Relaxed structures from a DFT study of Ge on P's site at the perfect screw dislocation in GaP (F-43m)

They can include metastable forms and reference structures, such as a clean host or a free molecule. Learned potentials proposed many of the starting structures, and made any amorphous part.

The defect in the dipole's cell (Ga288GeP287, charge +1), relaxed in r2SCAN:
576
Lattice="20.4179 -18.8984 1.9269 19.8643 18.8984 -1.9277 0 0 15.4207" pbc="T T T"
Ga 28.946 9.842 -0.946
P 13.311 8.978 -0.711
P 26.705 9.103 -0.731
Ga 13.305 6.62 -0.641
Ga 15.533 9.786 -0.57
Ga 24.451 13.037 -0.579
P 17.794 5.889 -0.48
P 24.476 5.959 -0.544
Ga 20.012 6.701 -0.467
P 20.007 9.06 -0.509
Ga 22.229 9.87 -0.549
P 15.532 12.148 -0.539
P 22.225 12.23 -0.491
Ga 17.752 12.958 -0.456
Ga 17.819 3.532 -0.338
P 17.732 15.317 -0.316
Ga 19.944 16.138 -0.289
Ga 15.789 0.365 -0.037
Ga 22.334 0.427 -0.043
Ga 39.157 0.387 0.02
P 19.875 18.492 -0.034
Ga 5.568 0.458 0.096
P 24.716 -3.506 0.395
Ga 13.577 -2.843 0.37
P 5.477 2.804 0.37
Ga 34.611 3.497 0.396
Ga 26.952 -2.717 0.477
P 32.389 2.672 0.544
Ga 7.702 3.551 0.611
Ga 11.351 -6.052 0.739
P 11.396 -3.735 0.661
P 7.702 5.921 0.716
P 29.221 -6.684 0.824
Ga 30.087 6.684 0.849
P 30.082 9.045 0.933
Ga 9.933 6.663 1.034
P 9.94 9.03 0.957
P 9.09 -6.699 1.068
Ga 31.446 -5.925 1.165
P 31.418 -3.534 1.247
Ga 27.765 3.655 1.216
P 27.831 5.989 1.162
Ga 12.182 9.769 1.173
Ga 25.586 9.891 1.233
P 12.238 2.676 1.298
P 14.439 5.852 1.328
P 25.59 12.254 1.304
Ga 6.77 -2.663 1.448
Ga 16.661 6.656 1.425
Ga 23.353 6.737 1.394
P 16.657 9.017 1.373
P 23.357 9.095 1.364
Ga 18.879 9.826 1.419
Ga 14.407 12.931 1.374
P 4.557 -3.499 1.515
Ga 33.656 -2.802 1.521
P 10.305 -0.555 1.504
P 25.582 2.833 1.528
Ga 14.452 3.491 1.473
P 21.135 5.923 1.47
P 18.872 12.185 1.465
Ga 21.092 12.996 1.46
P 18.943 2.742 1.626
Ga 21.15 3.566 1.608
P 21.062 15.353 1.61
P 33.519 -0.443 1.828
Ga 12.442 0.352 1.848
P 23.421 -0.376 1.941
Ga 2.203 0.421 1.922
Ga 19.02 0.389 1.906
Ga 35.771 0.36 1.928
Ga 25.575 0.501 1.874
P 16.82 -0.437 1.954
P 6.691 -0.326 2.002
P 19.228 -16.156 2.196
Ga 21.444 -15.338 2.214
P 21.342 -3.544 2.215
Ga 16.886 -2.793 2.194
P 21.418 -12.978 2.349
P 14.674 -3.606 2.316
Ga 23.556 -2.731 2.26
P 35.734 2.711 2.279
Ga 4.364 3.584 2.31
Ga 16.95 -12.238 2.388
Ga 23.641 -12.176 2.425
P 16.937 -9.878 2.442
Ga 19.162 -9.074 2.398
P 19.15 -6.712 2.353
Ga 14.684 -5.965 2.443
Ga 21.371 -5.906 2.363
P 14.722 -13.039 2.477
P 23.637 -9.811 2.457
P 25.864 -6.643 2.523
Ga 10.198 -2.802 2.498
Ga 12.46 -9.108 2.645
Ga 25.863 -9.01 2.589
P 28.114 -3.485 2.559
P 8.827 2.882 2.624
Ga 31.279 3.497 2.589
P 12.461 -6.754 2.664
Ga 28.106 -5.879 2.699
P 31.22 5.861 2.71
Ga 8.747 0.561 2.897
Ga 28.951 9.854 2.911
P 11.08 5.865 3.027
P 32.606 -6.772 3.083
Ga 7.965 -5.861 3.055
P 28.986 2.868 3.068
Ga 11.078 3.493 3.124
Ga 26.699 6.747 3.128
P 13.303 9.005 3.146
P 26.711 9.103 3.131
P 7.989 -3.486 3.217
Ga 30.331 -2.856 3.246
Ga 13.309 6.64 3.216
P 24.474 5.963 3.32
P 20.003 9.053 3.346
Ga 15.531 9.795 3.283
Ga 22.225 9.864 3.307
P 15.526 12.158 3.313
Ga 24.448 13.029 3.271
P 34.813 -3.604 3.423
P 17.786 5.877 3.376
Ga 20.005 6.693 3.39
P 22.223 12.222 3.362
Ga 17.748 12.964 3.399
Ga 3.411 -2.724 3.499
P 15.588 2.698 3.459
Ga 17.806 3.517 3.52
Ga 24.465 3.613 3.462
P 17.723 15.325 3.538
Ga 37.029 -2.791 3.55
P 22.268 2.78 3.558
Ga 19.937 16.144 3.569
Ga 28.702 0.711 3.75
P 3.272 -0.378 3.829
P 36.971 -0.433 3.79
Ga 15.628 0.354 3.823
Ga 22.317 0.427 3.833
Ga 39.177 0.388 3.841
P 19.859 18.498 3.829
P 13.384 -0.462 3.921
P 20.136 -0.409 3.855
P 26.696 -0.369 3.857
Ga 5.452 0.426 3.915
Ga 32.608 0.381 3.908
P 22.567 -16.123 4.119
P 18.007 -3.583 4.135
Ga 20.216 -2.764 4.113
Ga 18.096 -15.378 4.152
Ga 13.525 -2.811 4.224
P 5.489 2.796 4.226
P 18.069 -13.016 4.295
Ga 20.294 -12.208 4.285
P 20.283 -9.845 4.328
P 22.497 -6.678 4.316
Ga 18.03 -5.942 4.275
P 24.687 -3.511 4.256
Ga 34.616 3.503 4.27
P 24.761 -12.956 4.359
Ga 13.598 -12.267 4.45
Ga 15.816 -9.109 4.386
Ga 22.509 -9.043 4.369
P 15.81 -6.75 4.356
Ga 24.723 -5.881 4.41
Ga 26.913 -2.74 4.377
P 30.488 -0.589 4.391
P 32.39 2.692 4.444
Ga 26.986 -12.173 4.532
P 13.59 -9.912 4.524
P 26.986 -9.813 4.539
P 11.28 -3.511 4.497
Ga 7.692 3.668 4.507
Ga 11.301 -5.905 4.587
P 7.686 5.999 4.584
P 29.232 -6.708 4.684
Ga 30.084 6.672 4.704
Ga 29.223 -9.073 4.761
P 9.943 9.04 4.815
P 30.08 9.035 4.782
P 9.081 -6.677 4.928
Ga 9.939 6.676 4.888
Ga 31.496 -6.068 5.002
P 27.841 5.937 5.013
P 31.541 -3.739 5.091
Ga 27.805 3.587 5.14
Ga 12.182 9.776 5.054
Ga 25.575 9.893 5.085
P 12.225 2.627 5.183
P 14.433 5.833 5.181
P 16.655 9.013 5.224
P 23.35 9.093 5.221
P 25.575 12.248 5.162
Ga 14.412 12.921 5.242
Ga 6.788 -2.699 5.277
Ga 14.445 3.465 5.337
P 21.13 5.923 5.326
Ga 16.656 6.649 5.28
Ga 23.346 6.736 5.255
Ga 18.878 9.825 5.272
P 18.874 12.187 5.316
Ga 21.096 13.001 5.312
P 4.563 -3.513 5.363
Ga 33.732 -2.844 5.375
P 25.591 2.803 5.385
Ga 8.719 0.519 5.513
P 18.939 2.741 5.48
Ga 21.146 3.566 5.468
P 21.072 15.361 5.459
P 33.79 -0.485 5.701
Ga 19.007 0.386 5.734
P 6.581 -0.375 5.79
P 16.816 -0.444 5.752
P 23.417 -0.381 5.796
Ga 2.201 0.422 5.805
Ga 35.947 0.366 5.78
Ga 25.592 0.461 5.76
Ga 12.353 0.315 5.917
P 19.229 -16.157 6.045
Ga 16.876 -2.797 6.035
Ga 21.444 -15.343 6.064
P 14.666 -3.615 6.14
P 21.334 -3.547 6.078
Ga 23.544 -2.732 6.131
P 35.763 2.706 6.133
Ga 4.362 3.583 6.149
P 21.419 -12.983 6.202
Ga 16.948 -12.238 6.247
P 19.148 -6.714 6.214
Ga 21.369 -5.908 6.222
P 14.72 -13.038 6.347
Ga 23.642 -12.18 6.281
P 16.935 -9.878 6.303
P 23.632 -9.819 6.311
Ga 19.161 -9.075 6.257
Ga 14.68 -5.973 6.284
Ga 25.861 -9.036 6.44
P 25.853 -6.672 6.374
P 28.096 -3.541 6.398
P 8.822 2.757 6.414
Ga 12.455 -9.114 6.468
P 12.452 -6.756 6.459
Ga 28.087 -5.91 6.55
Ga 31.188 3.503 6.495
Ga 10.198 -2.896 6.566
P 31.209 5.869 6.574
P 30.467 -0.62 6.654
Ga 28.944 9.839 6.764
Ga 7.944 -5.874 6.922
Ga 30.355 -2.951 6.925
P 10.292 -0.573 6.909
P 11.066 5.859 6.877
P 32.604 -6.764 6.988
P 28.962 2.746 7.001
Ga 11.039 3.493 6.953
Ga 26.693 6.748 6.964
P 13.313 8.973 6.996
P 26.704 9.099 6.971
P 7.949 -3.513 7.103
Ga 13.306 6.616 7.067
Ga 15.534 9.783 7.14
Ga 24.448 13.041 7.129
P 17.791 5.889 7.232
P 24.475 5.95 7.169
Ga 20.009 6.702 7.246
P 20.004 9.061 7.202
Ga 22.226 9.873 7.162
P 15.535 12.144 7.172
P 22.222 12.233 7.22
P 34.822 -3.618 7.31
Ga 3.423 -2.714 7.348
P 15.611 2.705 7.321
Ga 24.479 3.595 7.323
Ga 17.754 12.956 7.255
Ga 37.034 -2.797 7.419
P 22.269 2.777 7.413
Ga 17.817 3.532 7.376
P 17.736 15.315 7.396
Ga 19.947 16.138 7.422
Ga 32.54 0.318 7.565
P 3.353 -0.366 7.689
P 20.104 -0.405 7.71
P 26.703 -0.387 7.692
P 36.987 -0.442 7.694
Ga 15.788 0.364 7.676
Ga 22.299 0.423 7.686
Ga 39.178 0.388 7.722
P 19.881 18.492 7.675
P 13.64 -0.488 7.759
Ga 5.569 0.458 7.806
P 22.563 -16.121 7.976
Ga 18.111 -15.369 8.009
P 17.988 -3.578 7.99
Ga 20.199 -2.761 7.968
Ga 28.84 0.519 7.953
Ga 20.299 -12.207 8.138
Ga 18.019 -5.939 8.13
P 24.695 -3.525 8.106
Ga 13.576 -2.844 8.081
P 5.477 2.804 8.08
Ga 34.597 3.474 8.112
P 18.077 -13.013 8.15
P 24.763 -12.955 8.217
P 20.285 -9.847 8.182
Ga 15.806 -9.103 8.243
Ga 22.509 -9.045 8.225
P 15.796 -6.742 8.212
P 22.498 -6.684 8.171
Ga 26.916 -2.718 8.21
Ga 13.583 -12.251 8.312
Ga 24.723 -5.887 8.263
P 32.37 2.632 8.266
Ga 7.702 3.55 8.321
Ga 26.983 -12.155 8.417
P 13.572 -9.885 8.381
P 26.986 -9.8 8.409
Ga 11.35 -6.053 8.449
P 11.395 -3.736 8.371
P 7.702 5.92 8.426
P 29.228 -6.694 8.539
Ga 29.229 -9.063 8.622
Ga 30.08 6.692 8.563
P 30.083 9.052 8.643
Ga 9.933 6.661 8.745
P 9.94 9.026 8.669
P 9.089 -6.701 8.776
Ga 31.458 -5.947 8.87
Ga 27.827 3.669 8.925
P 27.827 6 8.857
Ga 12.184 9.761 8.881
Ga 25.582 9.898 8.934
P 31.454 -3.564 8.958
P 12.237 2.676 9.009
P 14.438 5.853 9.04
P 25.589 12.259 9.009
Ga 16.66 6.657 9.137
Ga 23.352 6.739 9.102
P 16.655 9.018 9.086
P 23.355 9.098 9.072
Ga 18.877 9.827 9.132
Ga 14.408 12.925 9.087
P 4.555 -3.496 9.225
Ga 33.692 -2.823 9.229
Ga 6.768 -2.662 9.159
P 10.304 -0.554 9.213
P 25.626 2.797 9.231
Ga 14.45 3.492 9.185
P 21.134 5.924 9.18
P 18.869 12.187 9.179
Ga 21.089 12.998 9.172
P 18.941 2.742 9.338
Ga 21.149 3.566 9.321
P 21.059 15.355 9.324
P 33.595 -0.469 9.52
P 23.413 -0.381 9.644
Ga 2.207 0.421 9.632
Ga 12.441 0.352 9.559
Ga 19.015 0.39 9.626
Ga 25.595 0.428 9.576
Ga 35.822 0.358 9.621
P 16.817 -0.436 9.67
P 6.689 -0.325 9.714
P 19.233 -16.156 9.905
Ga 21.447 -15.337 9.924
P 21.333 -3.55 9.924
Ga 16.884 -2.793 9.908
P 14.673 -3.606 10.028
Ga 23.544 -2.732 9.971
P 35.742 2.705 9.988
Ga 4.365 3.583 10.02
P 21.419 -12.978 10.059
Ga 16.942 -12.249 10.099
Ga 23.641 -12.176 10.136
Ga 19.158 -9.079 10.108
P 19.145 -6.717 10.063
Ga 21.366 -5.91 10.072
P 14.713 -13.057 10.191
P 16.932 -9.886 10.153
P 23.637 -9.813 10.167
P 25.865 -6.647 10.23
Ga 14.684 -5.964 10.154
P 28.135 -3.492 10.246
Ga 10.198 -2.8 10.208
Ga 25.862 -9.011 10.3
P 8.826 2.882 10.335
Ga 31.228 3.511 10.321
Ga 12.46 -9.106 10.357
P 12.461 -6.752 10.374
Ga 28.105 -5.871 10.406
P 31.227 5.877 10.418
Ga 28.915 0.568 10.516
Ga 8.746 0.561 10.608
Ga 28.951 9.864 10.618
P 11.079 5.866 10.739
P 32.611 -6.786 10.791
Ga 7.964 -5.859 10.763
P 28.972 2.892 10.801
Ga 11.077 3.494 10.835
Ga 26.693 6.774 10.815
P 26.707 9.123 10.831
P 7.989 -3.484 10.927
Ga 30.369 -2.822 10.919
Ga 13.307 6.643 10.929
P 13.301 9.008 10.861
P 24.479 5.961 11.018
Ga 15.528 9.797 10.997
Ga 22.226 9.865 11.016
P 15.522 12.159 11.031
Ga 24.448 13.028 10.981
P 34.817 -3.613 11.145
Ga 24.485 3.604 11.133
P 17.786 5.879 11.087
Ga 20.006 6.695 11.099
P 20.004 9.054 11.057
P 22.223 12.223 11.073
Ga 17.744 12.966 11.113
Ga 3.409 -2.723 11.212
P 15.586 2.7 11.171
Ga 17.805 3.519 11.231
Ga 37.03 -2.795 11.263
P 22.28 2.782 11.263
P 17.716 15.326 11.257
Ga 19.931 16.144 11.284
P 3.269 -0.378 11.543
P 36.984 -0.437 11.501
P 26.862 -0.32 11.49
Ga 15.627 0.356 11.538
Ga 22.334 0.428 11.539
P 19.851 18.498 11.549
P 13.383 -0.46 11.634
P 20.148 -0.406 11.57
Ga 32.637 0.342 11.566
Ga 5.449 0.426 11.628
Ga 39.184 0.387 11.552
P 22.568 -16.124 11.829
P 18.011 -3.581 11.847
Ga 20.221 -2.762 11.824
P 30.515 -0.582 11.77
Ga 18.1 -15.378 11.861
P 24.703 -3.502 11.95
Ga 13.526 -2.808 11.935
P 5.489 2.796 11.938
P 18.071 -13.017 12.006
Ga 20.295 -12.207 11.995
P 20.284 -9.844 12.038
P 22.5 -6.675 12.023
Ga 18.033 -5.94 11.986
Ga 26.921 -2.676 12.024
Ga 34.614 3.5 11.978
P 24.761 -12.957 12.069
Ga 15.819 -9.106 12.097
Ga 22.509 -9.04 12.078
P 15.813 -6.747 12.066
Ga 24.726 -5.871 12.113
P 32.399 2.673 12.129
Ga 13.599 -12.261 12.162
Ga 26.985 -12.174 12.242
P 13.595 -9.906 12.235
P 26.984 -9.816 12.249
P 11.28 -3.507 12.207
Ga 7.691 3.669 12.218
Ga 11.302 -5.9 12.297
P 7.685 5.999 12.295
P 29.229 -6.71 12.39
Ga 30.085 6.695 12.402
Ga 29.22 -9.07 12.469
P 9.941 9.044 12.526
P 30.084 9.054 12.49
P 9.082 -6.669 12.637
Ga 9.937 6.68 12.599
Ga 31.496 -6.07 12.706
Ga 27.799 3.667 12.74
P 27.831 6.002 12.705
P 31.533 -3.761 12.782
Ga 12.179 9.784 12.769
Ga 25.577 9.892 12.797
P 12.225 2.628 12.894
P 14.432 5.835 12.893
P 16.655 9.014 12.936
P 23.353 9.092 12.929
P 25.576 12.248 12.873
Ga 6.788 -2.699 12.987
Ga 14.444 3.467 13.048
P 21.134 5.923 13.034
Ga 16.656 6.651 12.991
Ga 23.352 6.735 12.954
Ga 18.878 9.826 12.984
P 18.874 12.187 13.028
Ga 14.401 12.931 12.957
Ga 21.096 13 13.023
P 4.563 -3.513 13.074
Ga 33.707 -2.841 13.086
P 25.61 2.831 13.074
Ga 8.718 0.519 13.224
P 18.943 2.742 13.188
Ga 21.15 3.566 13.166
P 21.071 15.36 13.171
P 33.787 -0.481 13.412
Ga 19.016 0.388 13.445
Ga 25.668 0.481 13.352
P 6.58 -0.375 13.502
P 16.822 -0.441 13.463
P 23.48 -0.368 13.489
Ga 2.195 0.42 13.521
Ga 35.939 0.356 13.487
Ga 12.351 0.316 13.628
Ga 16.88 -2.794 13.746
P 19.231 -16.158 13.755
Ga 21.444 -15.344 13.774
P 21.353 -3.537 13.786
Ga 23.571 -2.723 13.826
P 35.765 2.704 13.841
P 21.418 -12.984 13.913
P 19.155 -6.708 13.924
Ga 21.378 -5.901 13.93
P 14.67 -3.61 13.851
Ga 4.36 3.582 13.86
Ga 16.95 -12.236 13.957
Ga 23.64 -12.182 13.991
P 16.94 -9.875 14.013
P 23.628 -9.822 14.021
Ga 19.165 -9.07 13.967
Ga 14.685 -5.968 13.993
P 14.724 -13.037 14.055
Ga 25.855 -9.04 14.149
P 25.842 -6.68 14.079
P 28.074 -3.555 14.069
P 8.822 2.758 14.125
Ga 12.46 -9.103 14.176
P 12.456 -6.747 14.169
Ga 28.069 -5.911 14.248
Ge 30.467 -0.603 14.161
Ga 31.241 3.523 14.159
Ga 10.198 -2.895 14.277
P 31.214 5.887 14.271
Ga 7.945 -5.873 14.633
Ga 30.319 -2.947 14.59
P 10.291 -0.572 14.621
P 11.066 5.861 14.588
P 32.595 -6.757 14.704
P 28.932 2.947 14.657
Ga 11.039 3.495 14.664
Ga 26.697 6.754 14.678
P 7.95 -3.512 14.814
Ga 28.611 0.683 14.751
P 34.801 -3.608 15.028
P 15.613 2.706 15.03
Ga 24.47 3.608 14.996
Ga 37.014 -2.793 15.135
Ga 3.423 -2.716 15.06
P 22.27 2.78 15.116
Ga 32.472 0.352 15.264
P 3.351 -0.367 15.402
P 20.129 -0.4 15.415
P 36.959 -0.439 15.42
P 13.64 -0.488 15.469
P 26.703 -0.355 15.451
P 22.561 -16.122 15.688
Ga 18.11 -15.369 15.717
P 17.998 -3.573 15.699
Ga 20.212 -2.757 15.674
Ga 20.301 -12.204 15.848
Ga 18.025 -5.934 15.84
P 18.079 -13.01 15.86
P 24.762 -12.955 15.927
P 20.289 -9.842 15.893
Ga 22.513 -9.039 15.934
P 15.802 -6.736 15.922
P 22.505 -6.675 15.881
Ga 13.591 -12.239 16.016
Ga 15.811 -9.097 15.953
Ga 24.732 -5.876 15.97
Ga 26.982 -12.154 16.128
P 13.577 -9.875 16.088
P 26.985 -9.797 16.118
Ga 29.227 -9.056 16.331
